Tetragonal NaNiTl2F6 from first principles

This crystal was modelled from NaPdTl2F6 (I4/mmm; itself a constructed crystal) by replacing Pd by Ni.

r2SCAN: meta-GGA DFT (VASP), gave the structure
HSE06: hybrid DFT (VASP), at the r2SCAN geometry
PBEsol: plane-wave DFT (GPAW), relaxed for itself
SOGGA: plane-wave DFT (VASP), relaxed for itself

Computing times, on virtual CPUs of a shared Intel Xeon server
Method | k-points | One run
r2SCAN (VASP) | 7×7×7 | not given
PBEsol (GPAW) | 7×7×7 | 2.7 min on 8 CPUs
SOGGA (VASP) | 7×7×7 | not given
HSE06 (VASP) | 6×6×6 | not given
PBEsol+DMFT (w2dynamics) | 8×8×8 | not given
One run is the wall time to compute the 10-atom cell from scratch, at fixed geometry with those k-points, plus any analysis of its bands, orbitals and charges, which differs between methods. HSE06 (VASP) takes its exact exchange from every second k-point along each axis. DMFT's k-points and times are for primitive cells, which can have fewer atoms, and one run covers its bands and all the iterations of its loop.

Spin-orbit coupling is left out of the properties listed below, though the crystal holds Tl. SOGGA is a GGA for solids, which keeps the gradient expansion to second order. SOGGA typically makes a semiconductor's gap 1.2 eV too narrow. The spins were started parallel, and another order may lie lower.

Band gap (eV): r2SCAN gives 0.26, HSE06 gives 1.47, PBEsol gives 0.24, SOGGA gives 0.15
Formation energy (eV/atom): r2SCAN gives −2.233, PBEsol gives −1.902, SOGGA gives −1.885
Spin moment per atom (μB): r2SCAN gives 0.10, HSE06 gives 0.10, PBEsol gives 0.10, SOGGA gives 0.10
Volume per atom (Å³): r2SCAN gives 14.53, PBEsol gives 14.55, SOGGA gives 14.44

The r2SCAN gap is so narrow that the bands may be crossed or inverted. Dynamical mean-field theory (PBEsol+DMFT in w2dynamics; U = 8.9 eV and J = 0.93 eV on Ni d; a static U of 12 eV on F p) describes the paramagnet at 600 K. Such results depend on U and J, and some true Mott insulators stay metals. The paramagnet is a metal whose quasiparticles are damped, so its mass enhancement is rough. It has a mass enhancement of 1.0 and unscreened d moments of up to 1.8 μB.

The machine-learned potential SevenNet-0 relaxes the crystal into a higher symmetry, or very nearly so.

The crystal is tetragonal, I4/mmm (No. 139), with a = 5.820 Å, c = 8.578 Å. Its sites are F 4e (0, 0, 0.265), 8h (0.278, 0.278, 0); Na 2a (0, 0, 0); Ni 2b (0, 0, 1/2); Tl 4d (0, 1/2, 1/4).